Relaxed structures from a DFT study of an O vacancy in amorphous In2O3

They can include metastable forms and reference structures, such as a clean host or a free molecule. Learned potentials proposed many of the starting structures, and made any amorphous part.

A periodic cell (In72O107), relaxed in HSE06:
179
Lattice="13.4364 0 0 0 13.4364 0 0 0 13.4364" pbc="T T T"
O 12.597 12.073 0.11
O 11.055 4.05 0.181
O 1.978 3.785 0.263
O 12.327 1.698 0.418
In 7.36 9.655 0.351
O 8.455 2.148 0.466
O 6.414 7.659 0.456
In 2.257 8.97 0.462
In 6.872 3.535 0.609
O 11.07 6.956 0.655
O 0.332 9.598 0.654
O 1.744 7.012 0.821
In 13.262 3.747 1.009
O 8.015 5.345 1.05
O 9.351 13.002 1.11
O 5.585 10.67 1.226
O 10.773 10.449 1.388
In 13.134 7.068 1.458
In 10.266 5.279 1.625
In 2.822 13.221 1.561
O 6.683 0.422 1.681
In 3.703 3.878 1.689
In 10.117 8.506 1.792
O 4.476 5.853 1.929
In 12.791 10.824 2.039
O 5.702 3.273 2.23
In 6.496 6.481 2.244
O 8.095 10.344 2.187
In 12.43 0.89 2.434
In 8.695 1.184 2.393
O 3.329 1.781 2.375
O 3.04 8.9 2.413
O 1.042 0.135 2.474
O 12.558 5.303 2.482
In 6.664 12.015 2.602
O 12.044 8.499 2.711
O 0.023 2.73 2.832
O 2.084 4.638 2.947
O 8.678 7.511 2.902
O 10.596 1.813 2.986
In 2.84 6.57 3.029
In 4.82 9.686 2.98
In 9.851 11.609 2.97
O 4.365 12.731 3.011
O 11.824 12.429 3.11
In 5.351 1.436 3.234
O 9.705 4.668 3.404
O 0.962 7.556 3.474
O 5.881 8.041 3.627
In 1.69 1.758 3.746
O 8.408 12.879 3.687
O 0.543 10.943 3.782
O 7.591 2.098 3.96
In 0.266 4.554 4.124
O 6.869 5.581 4.14
In 7.784 9.161 4.067
In 1.762 9.37 4.123
O 6.216 10.76 4.194
O 9.717 9.988 4.301
In 10.357 3.127 4.609
In 12.455 7.725 4.594
In 8.925 6.173 4.684
O 3.606 10.172 4.794
O 4.759 2.731 4.944
O 5.94 0.199 5.048
O 0.204 0.834 5.006
In 6.775 3.698 5.07
O 3.551 6.237 5.061
In 4.565 12.039 5.089
In 13.042 12.293 5.139
O 1.675 3.228 5.33
In 7.969 0.531 5.429
O 10.816 6.71 5.373
In 5.677 6.798 5.509
O 12.164 3.719 5.561
O 0.046 6.106 5.588
O 7.832 7.807 5.704
O 8.806 4.258 5.815
O 12.532 9.382 5.89
O 11.103 12.108 5.869
O 9.739 1.595 5.999
In 3.518 4.247 6.032
O 1.825 8.715 6.157
In 10.562 10.135 6.19
O 3.477 13.343 6.363
In 0.022 2.291 6.498
O 5.605 4.88 6.495
In 5.031 1.31 6.632
In 3.815 9.398 6.822
O 6.934 2.348 6.934
In 1.511 6.761 6.91
In 11.684 5.651 7.003
O 5.069 11.124 7.046
O 8.387 12.632 6.952
O 5.016 7.825 7.208
O 0.208 11.966 7.209
In 10.449 0.01 7.3
In 0.564 9.949 7.393
In 8.995 2.979 7.489
In 8.925 8.353 7.588
O 12.21 1.163 7.76
O 4.098 2.795 7.76
O 2.623 5.279 7.79
In 6.877 11.678 7.996
O 10.687 4.13 8.234
O 10.521 7.002 8.188
O 2.585 10.479 8.195
In 3.552 12.338 8.239
O 0.965 2.816 8.284
In 5.947 3.903 8.322
O 13.331 6.12 8.305
O 7.822 6.78 8.331
O 5.436 13.363 8.59
O 1.947 7.963 8.744
O 7.139 9.623 8.701
O 9.676 1.416 8.847
O 8.015 4.073 9.04
O 12.819 9.436 9.008
In 13.326 13.181 8.969
O 2.025 0.09 9.12
In 6.164 7.658 9.065
O 10.993 12.319 9.144
In 2.742 2.077 9.155
In 9.351 5.725 9.28
In 0.816 4.523 9.42
O 5.147 5.457 9.503
In 3.285 6.407 9.526
In 11.077 10.318 9.539
In 11.486 2.561 9.559
O 7.878 12.097 9.804
In 0.151 7.669 9.92
O 4.366 8.186 10.061
O 9.489 9.126 10.112
O 5.922 2.748 10.186
In 2.823 9.589 10.173
In 9.418 13.388 10.3
O 12.747 1.147 10.441
O 12.562 4.09 10.522
In 5.762 0.609 10.556
O 2.63 3.626 10.592
O 3.729 11.451 10.579
O 1.493 6.111 10.659
In 7.788 10.227 10.678
In 8 3.028 10.846
O 3.72 1.085 10.912
O 0.443 12.146 10.977
O 6.846 7.264 11.09
O 10.041 2.99 11.175
O 7.796 0.989 11.326
O 12.144 7.254 11.306
O 1.18 9.107 11.334
In 5.044 4.397 11.351
O 9.657 6.089 11.376
In 2.41 12.877 11.358
O 11.341 10.242 11.716
In 10.434 8.209 11.784
In 11.647 5.28 11.932
O 3.925 6.068 12.016
O 6.244 9.827 11.977
O 10.555 0.147 12.054
O 7.062 4.422 12.138
In 5.135 7.838 12.136
In 13.358 10.51 12.189
In 12.981 0.348 12.32
In 2.834 2.43 12.342
O 5.789 12.933 12.335
In 7.924 6.447 12.65
O 3.701 9.276 12.578
O 8.454 11.306 12.565
O 1.588 0.841 12.735
In 1.931 5.664 12.659
In 4.734 11.17 12.651
In 10.389 2.126 13.034
O 4.651 3.255 13.101
O 13.334 5.427 13.202
In 10.455 11.732 13.163
In 7.649 13.324 13.187
O 8.988 8.381 13.251
O 2.93 11.964 13.393

A periodic cell (In72O107), relaxed in r2SCAN:
179
Lattice="13.4364 0 0 0 13.4364 0 0 0 13.4364" pbc="T T T"
O 12.645 12.021 0.115
O 1.948 3.765 0.22
O 11.098 4.079 0.22
In 7.401 9.788 0.343
O 12.392 1.711 0.395
O 8.465 2.182 0.428
In 2.249 9.103 0.366
In 6.851 3.547 0.643
O 11.046 7.074 0.631
O 0.216 9.432 0.647
O 1.831 7.072 0.818
In 13.286 3.813 1.027
O 7.917 5.422 1.024
O 6.032 8.2 1.038
O 5.657 10.941 1.09
O 9.341 13.029 1.075
O 10.716 10.447 1.327
In 13.143 7.218 1.391
In 2.68 13.162 1.409
O 6.674 0.526 1.684
In 3.705 3.905 1.699
In 10.337 5.356 1.657
In 10.011 8.549 1.871
O 4.512 5.863 1.986
In 12.733 10.748 2.039
O 8.087 10.389 2.227
O 3.241 1.838 2.265
O 5.734 3.284 2.334
In 6.561 6.549 2.313
O 3.052 8.981 2.348
In 12.418 0.901 2.422
In 8.695 1.238 2.361
O 1.002 0.127 2.497
O 12.523 5.434 2.492
In 5.012 9.484 2.563
In 6.649 12.103 2.619
O 13.434 2.769 2.835
O 2.01 4.677 2.849
O 11.97 8.587 2.756
O 10.615 1.879 2.903
In 2.774 6.617 2.91
In 9.815 11.658 2.896
O 4.266 12.825 2.914
O 8.576 7.549 3.005
O 11.801 12.418 3.054
In 5.183 1.409 3.154
O 9.651 4.759 3.409
O 0.943 7.628 3.406
In 1.686 1.775 3.714
O 0.536 10.953 3.742
O 8.405 12.932 3.671
O 5.822 8.03 3.841
O 7.92 2.254 4.038
In 0.234 4.563 4.112
In 1.805 9.41 4.089
O 6.105 10.721 4.054
O 6.855 5.606 4.213
In 7.705 9.198 4.197
O 9.677 10.002 4.244
In 10.233 3.138 4.57
In 12.513 7.671 4.552
In 8.915 6.227 4.791
O 3.544 10.221 4.811
O 5.967 0.208 4.907
O 4.728 2.697 4.92
O 0.195 0.893 4.986
In 6.756 3.688 5.037
In 4.533 12.024 4.95
O 3.341 6.162 5.111
In 13.14 12.346 5.094
O 1.641 3.236 5.319
In 8 0.596 5.422
In 5.435 6.688 5.438
O 10.852 6.749 5.374
O 12.102 3.747 5.556
O 0.101 6.087 5.581
O 11.17 12.248 5.764
O 8.803 4.326 5.892
O 7.973 7.904 5.887
O 12.634 9.328 5.873
In 10.795 10.236 5.908
O 9.816 1.601 6.041
In 3.455 4.14 6.096
O 1.833 8.688 6.156
O 3.468 13.333 6.269
In 13.401 2.313 6.501
O 5.541 4.837 6.504
In 5.053 1.258 6.586
In 3.809 9.444 6.744
O 6.95 2.314 6.88
In 1.635 6.726 6.87
O 8.404 12.664 6.912
In 11.712 5.629 6.971
O 5.109 11.133 6.96
O 4.897 7.775 7.134
O 0.241 11.951 7.177
In 10.465 13.409 7.33
In 0.607 9.929 7.418
In 9.053 2.963 7.498
O 9.903 10.036 7.698
O 12.226 1.153 7.81
O 4.1 2.732 7.751
In 8.862 8.27 7.816
O 2.619 5.213 7.894
In 6.912 11.653 7.92
In 3.555 12.323 8.145
O 10.478 6.923 8.168
O 2.624 10.452 8.217
O 0.984 2.796 8.275
In 5.964 3.852 8.32
O 10.759 4.095 8.276
O 13.358 6.165 8.272
O 5.432 13.353 8.514
O 7.069 9.597 8.679
O 7.8 6.807 8.838
O 2.054 7.928 8.825
O 9.69 1.404 8.894
In 6.023 7.691 8.874
O 8.038 4.027 9.03
In 13.322 13.123 8.99
O 2.046 0.029 9.109
O 12.895 9.473 9.083
In 2.745 2.035 9.178
O 11.087 12.33 9.203
In 0.832 4.54 9.358
In 9.457 5.608 9.361
O 5.228 5.438 9.527
In 11.02 10.238 9.478
In 11.559 2.514 9.597
In 3.317 6.327 9.663
O 7.854 12.108 9.754
In 0.175 7.661 9.928
O 5.933 2.66 10.148
O 4.5 8.09 10.174
O 9.441 9.014 10.232
In 2.912 9.495 10.199
In 9.458 13.331 10.314
In 5.78 0.533 10.501
O 12.941 1.185 10.479
O 12.624 4.084 10.541
O 2.771 3.6 10.624
In 7.812 10.242 10.638
O 3.799 11.386 10.573
O 1.456 6.07 10.689
In 8.043 2.946 10.83
O 3.713 1.022 10.931
O 0.452 12.114 10.976
O 10.101 3.027 11.186
O 7.827 0.926 11.32
In 5.013 4.27 11.337
O 12.098 7.253 11.262
In 2.428 12.782 11.321
O 9.626 6.05 11.449
O 1.252 9.074 11.425
O 11.302 10.23 11.713
In 11.671 5.276 11.931
In 10.414 8.19 11.945
O 6.318 9.678 11.925
O 10.655 0.174 12.041
O 3.924 5.996 11.993
O 7.058 4.302 12.1
In 13.325 10.456 12.158
In 13.029 0.316 12.347
In 5.277 7.694 12.332
O 5.752 12.905 12.301
In 2.859 2.364 12.393
In 7.782 6.376 12.517
O 3.8 9.151 12.534
O 8.456 11.362 12.507
In 4.747 11.087 12.573
In 1.934 5.682 12.689
O 1.735 0.676 12.904
In 10.431 2.147 13.058
In 10.475 11.756 13.125
O 4.672 3.215 13.177
O 13.329 5.534 13.242
In 7.599 13.342 13.194
O 8.856 8.339 13.336
O 2.798 11.628 13.403

A periodic cell (In72O107), relaxed in HSE06:
179
Lattice="13.4364 0 0 0 13.4364 0 0 0 13.4364" pbc="T T T"
O 12.632 12.027 0.102
O 1.939 3.778 0.209
O 11.105 4.073 0.211
In 7.413 9.769 0.339
O 12.37 1.7 0.39
In 2.261 9.054 0.398
O 8.49 2.189 0.456
In 6.888 3.55 0.654
O 11.064 7.043 0.665
O 0.26 9.477 0.659
O 1.807 7.059 0.834
In 13.316 3.801 1.023
O 7.849 5.434 1.028
O 6.049 8.19 1.043
O 5.672 10.926 1.079
O 9.338 13.014 1.069
O 10.731 10.431 1.335
In 13.151 7.207 1.418
In 2.707 13.216 1.42
O 6.691 0.499 1.669
In 3.7 3.894 1.672
In 10.443 5.326 1.699
In 10.034 8.526 1.858
O 4.49 5.85 2.002
In 12.739 10.766 2.038
O 8.086 10.38 2.219
O 3.242 1.841 2.286
O 5.706 3.253 2.27
In 6.538 6.534 2.322
In 12.408 0.893 2.401
In 8.697 1.218 2.364
O 3.069 9.002 2.367
O 1.006 0.138 2.478
O 12.555 5.412 2.499
In 5.039 9.457 2.531
In 6.644 12.088 2.605
O 13.42 2.756 2.827
O 1.998 4.653 2.84
O 11.988 8.552 2.761
O 10.606 1.85 2.935
In 9.81 11.648 2.878
O 4.289 12.854 2.929
In 2.771 6.574 2.958
O 8.606 7.553 3.007
O 11.793 12.422 3.034
In 5.209 1.416 3.166
O 9.658 4.735 3.397
O 0.969 7.628 3.429
In 1.674 1.78 3.703
O 8.401 12.915 3.66
O 5.837 8.021 3.839
O 0.505 10.934 3.765
O 7.863 2.226 4.025
O 6.088 10.702 4.027
In 0.242 4.545 4.126
In 1.811 9.418 4.094
O 6.862 5.597 4.221
In 7.72 9.19 4.177
O 9.667 10.035 4.258
In 10.246 3.129 4.577
In 12.524 7.667 4.572
In 8.929 6.218 4.77
O 5.973 0.209 4.93
O 4.756 2.707 4.923
O 3.489 10.28 4.862
O 0.248 0.876 5.009
In 4.551 12.031 4.957
In 6.772 3.688 5.069
O 3.383 6.138 5.082
In 13.159 12.35 5.114
O 1.654 3.235 5.308
In 8.004 0.577 5.404
In 5.442 6.683 5.438
O 10.876 6.691 5.355
O 12.115 3.724 5.548
O 0.108 6.077 5.584
O 11.197 12.255 5.777
O 8.811 4.309 5.874
O 8.011 7.903 5.864
O 12.616 9.31 5.887
In 10.801 10.256 5.901
O 9.79 1.605 6.038
In 3.462 4.151 6.092
O 1.829 8.674 6.171
O 3.503 13.335 6.291
In 13.41 2.305 6.496
O 5.544 4.843 6.517
In 5.059 1.273 6.583
In 3.806 9.462 6.743
O 6.937 2.335 6.907
In 1.589 6.731 6.913
O 8.403 12.677 6.912
In 11.7 5.617 6.985
O 5.123 11.14 6.971
O 4.93 7.817 7.106
O 0.243 11.934 7.186
In 10.466 13.422 7.323
In 0.604 9.922 7.419
In 9.036 2.963 7.497
O 4.091 2.731 7.747
O 9.931 9.999 7.684
O 12.231 1.149 7.794
In 8.86 8.266 7.791
O 2.628 5.241 7.876
In 6.915 11.683 7.939
O 10.437 6.893 8.149
O 2.633 10.453 8.216
In 3.563 12.326 8.152
O 0.97 2.821 8.253
In 5.94 3.857 8.332
O 10.734 4.092 8.27
O 13.343 6.146 8.289
O 5.439 13.339 8.553
O 7.071 9.629 8.688
O 7.771 6.847 8.84
O 2.035 7.926 8.842
O 9.695 1.406 8.881
In 6.013 7.763 8.865
O 8.025 4.029 9.033
In 13.319 13.13 8.986
O 2.04 0.034 9.092
In 2.717 2.032 9.146
O 12.884 9.453 9.068
O 11.092 12.331 9.186
In 0.82 4.523 9.394
In 9.413 5.618 9.357
O 5.194 5.418 9.547
In 11.024 10.252 9.464
In 11.538 2.523 9.59
In 3.304 6.327 9.664
O 7.926 12.09 9.741
In 0.168 7.663 9.942
O 5.923 2.681 10.162
O 4.48 8.097 10.163
O 9.45 9.046 10.23
In 2.893 9.505 10.191
In 9.472 13.35 10.309
In 5.753 0.569 10.519
O 12.885 1.171 10.467
O 12.587 4.093 10.539
O 2.651 3.582 10.578
In 7.819 10.254 10.643
O 3.769 11.377 10.592
O 1.448 6.077 10.694
In 8.032 2.94 10.824
O 3.695 1.037 10.914
O 0.464 12.129 10.988
O 10.078 2.995 11.182
O 7.82 0.928 11.316
O 12.088 7.252 11.269
In 2.434 12.799 11.347
In 5.048 4.309 11.366
O 9.615 6.052 11.437
O 1.247 9.09 11.419
O 11.322 10.226 11.71
In 11.668 5.286 11.942
In 10.406 8.2 11.909
O 6.325 9.686 11.923
O 10.63 0.159 12.046
O 3.903 6.005 11.991
O 7.074 4.281 12.115
In 13.335 10.471 12.163
In 13.022 0.321 12.335
In 2.82 2.396 12.341
In 5.279 7.704 12.314
O 5.779 12.891 12.273
In 7.777 6.377 12.531
O 8.463 11.342 12.522
O 3.805 9.161 12.581
In 4.756 11.096 12.572
In 1.922 5.69 12.69
O 1.694 0.732 12.865
In 10.426 2.145 13.048
O 4.621 3.23 13.134
In 10.477 11.742 13.127
O 13.326 5.521 13.25
In 7.611 13.322 13.181
O 8.89 8.338 13.331
O 2.867 11.761 13.381
